Relaxed structures: R-3m Ti8C5(01-12) on Fm-3m Au(100)

1 cell of Ti8C5(01-12) on 4 of Au(100), with [2-1-10] along [011]; the film is strained by −4.3% and −4.9% in the plane and +3.0% along its normal. The learned potential PET-MAD placed the film on the substrate, for up to three pairs of terminations. DFT then relaxed up to 6 Å on each side of the interface, with the rest of the substrate held and the rest of the film rigid, and the same atoms of each slab alone.

The interface (24 Au, 15 C and 24 Ti atoms), relaxed in r2SCAN+rVV10:
63
Lattice="5.8147 0 0 0 5.8147 0 0 0 38.4" pbc="T T F"
Au 1.456 1.448 7.432
Au 4.364 1.448 7.432
Au 1.456 4.355 7.432
Au 4.364 4.355 7.432
Au 0.001 2.9 9.469
Au 2.908 2.9 9.469
Au 0.001 5.807 9.469
Au 2.908 5.807 9.469
Au 1.46 1.457 11.537
Au 4.368 1.457 11.537
Au 1.46 4.364 11.537
Au 4.368 4.364 11.537
Au 0.007 0.001 13.567
Au 2.915 0.001 13.567
Au 0.006 2.911 13.579
Au 2.917 2.911 13.579
Au 1.462 1.48 15.623
Au 4.37 1.478 15.632
Au 1.462 4.334 15.631
Au 4.37 4.333 15.641
Au 0.017 0.008 17.59
Au 2.909 0.008 17.59
Au 0.018 2.902 17.883
Au 2.908 2.902 17.883
Ti 4.37 4.384 19.713
C 0.004 0 19.805
C 2.922 0 19.805
Ti 1.463 1.449 19.831
Ti 4.37 1.467 19.871
Ti 1.463 4.356 19.881
Ti 0.022 0.034 21.932
Ti 2.904 0.034 21.932
C 1.463 1.483 22.006
C 4.37 1.467 22.026
C 1.463 4.389 22.019
Ti 0.012 2.926 22.123
Ti 2.914 2.926 22.123
Ti 1.463 1.492 24.14
Ti 4.371 1.503 24.244
C 2.917 2.95 24.241
C 0.009 2.951 24.241
Ti 1.463 4.396 24.222
Ti 4.37 4.409 24.326
Ti 2.926 2.975 26.36
Ti 5.814 2.988 26.359
C 4.368 4.423 26.448
C 4.373 1.517 26.459
C 1.463 4.42 26.463
Ti 2.928 0.053 26.56
Ti 5.814 0.055 26.562
Ti 4.371 1.53 28.636
Ti 1.462 4.436 28.647
Ti 4.369 4.436 28.599
C 0.006 0.074 28.679
C 2.918 0.074 28.677
Ti 1.463 1.533 28.713
Ti 0.032 0.111 30.757
Ti 2.892 0.11 30.755
C 1.462 1.554 30.858
Ti 0.028 2.974 30.855
Ti 2.896 2.971 30.854
C 4.37 1.548 31.005
C 1.465 4.435 30.997

The strained slab of R-3m Ti8C5(01-12) alone (15 C and 24 Ti atoms), relaxed in r2SCAN+rVV10:
39
Lattice="5.8147 0 0 0 5.8147 0 0 0 25.6" pbc="T T F"
Ti 4.372 4.406 7.196
C 0.006 5.807 7.157
C 2.922 5.807 7.157
Ti 1.464 1.41 7.317
Ti 4.372 1.434 7.368
Ti 1.464 4.369 7.37
Ti 0.016 0.01 9.368
Ti 2.912 0.009 9.368
C 1.464 1.463 9.453
C 4.372 1.456 9.472
Ti 0.019 2.904 9.544
Ti 2.91 2.903 9.544
C 1.464 4.374 9.466
Ti 1.464 1.477 11.572
Ti 4.372 1.488 11.673
C 0.011 2.934 11.674
C 2.917 2.932 11.674
Ti 1.464 4.378 11.653
Ti 4.371 4.392 11.754
Ti 0 2.97 13.791
Ti 2.927 2.958 13.792
C 4.374 1.5 13.892
C 1.465 4.403 13.895
C 4.369 4.405 13.88
Ti 0 0.038 13.994
Ti 2.929 0.035 13.993
Ti 4.371 4.418 16.031
C 0.008 0.057 16.111
C 2.919 0.056 16.11
Ti 1.464 1.516 16.146
Ti 4.373 1.513 16.068
Ti 1.463 4.419 16.079
Ti 0.033 0.094 18.189
Ti 2.893 0.093 18.187
C 1.463 1.536 18.291
Ti 0.029 2.957 18.287
Ti 2.897 2.954 18.287
C 4.371 1.531 18.437
C 1.466 4.418 18.43

The interface (24 Au, 15 C and 24 Ti atoms), relaxed in r2SCAN+rVV10:
63
Lattice="5.8147 0 0 0 5.8147 0 0 0 38.4" pbc="T T F"
Au 1.456 1.448 7.419
Au 4.364 1.448 7.419
Au 1.456 4.355 7.419
Au 4.364 4.355 7.419
Au 0.001 2.9 9.456
Au 2.908 2.9 9.456
Au 0.001 5.807 9.456
Au 2.908 5.807 9.456
Au 1.46 1.457 11.524
Au 4.368 1.457 11.524
Au 1.46 4.364 11.524
Au 4.368 4.364 11.524
Au 0.009 0.004 13.563
Au 2.917 0.004 13.557
Au 0.009 2.904 13.553
Au 2.917 2.903 13.563
Au 1.48 1.433 15.627
Au 4.359 1.433 15.628
Au 1.482 4.372 15.605
Au 4.357 4.372 15.605
Au 0.014 2.928 17.57
Au 2.922 2.916 17.658
Au 0.015 5.792 17.658
Au 2.922 5.773 17.884
Ti 1.451 1.478 19.695
Ti 4.395 1.478 19.695
C 0.015 2.928 19.83
C 0.015 0.051 19.934
Ti 1.468 4.364 19.928
Ti 4.378 4.364 19.928
C 2.923 2.852 19.956
Ti 0.016 2.932 22.003
Ti 0.016 0.032 22.093
Ti 2.923 2.937 22.112
C 1.469 4.391 22.052
C 4.378 4.391 22.052
Ti 2.923 0.038 22.16
Ti 1.474 4.409 24.178
Ti 4.373 4.409 24.178
C 0.016 0.04 24.304
C 2.923 0.042 24.301
C 2.923 2.954 24.302
Ti 1.474 1.491 24.398
Ti 4.372 1.491 24.398
Ti 2.924 0.068 26.43
Ti 0.016 0.072 26.529
C 1.47 1.514 26.515
C 4.376 1.515 26.517
Ti 2.924 2.96 26.518
Ti 0.015 2.964 26.619
Ti 1.46 1.535 28.632
Ti 4.384 1.534 28.633
C 0.016 0.063 28.721
C 0.016 2.977 28.75
C 2.923 2.989 28.726
Ti 1.463 4.427 28.791
Ti 4.385 4.425 28.789
Ti 0.013 0.06 30.798
Ti 2.923 2.998 30.807
Ti 0.015 3.022 30.867
Ti 2.921 0.035 30.982
C 1.473 4.442 31.034
C 4.371 4.444 31.033

The strained slab of R-3m Ti8C5(01-12) alone (15 C and 24 Ti atoms), relaxed in r2SCAN+rVV10:
39
Lattice="5.8147 0 0 0 5.8147 0 0 0 25.6" pbc="T T F"
C 0.018 0.002 7.128
C 2.925 2.885 7.147
Ti 1.449 1.465 7.211
Ti 4.402 1.466 7.211
C 0.018 2.896 7.223
Ti 1.453 4.337 7.374
Ti 4.398 4.337 7.374
Ti 0.018 2.9 9.398
Ti 0.018 0.009 9.475
Ti 2.926 0.009 9.537
Ti 2.926 2.908 9.508
C 1.472 4.368 9.461
C 4.379 4.368 9.461
Ti 1.478 4.394 11.573
Ti 4.373 4.394 11.573
C 0.018 0.027 11.703
C 2.926 0.03 11.696
C 2.926 2.938 11.711
Ti 1.476 1.479 11.812
Ti 4.375 1.479 11.812
Ti 2.926 0.05 13.835
Ti 0.018 0.054 13.935
C 1.472 1.496 13.921
C 4.378 1.497 13.922
Ti 2.926 2.942 13.923
Ti 0.017 2.946 14.025
Ti 1.462 1.517 16.038
Ti 4.386 1.516 16.039
C 0.018 0.044 16.127
C 2.925 2.971 16.132
C 0.018 2.958 16.156
Ti 1.465 4.409 16.197
Ti 4.387 4.407 16.195
Ti 0.016 0.042 18.204
Ti 2.926 2.98 18.212
Ti 0.017 3.004 18.273
Ti 2.923 0.017 18.388
C 1.476 4.424 18.439
C 4.374 4.425 18.439
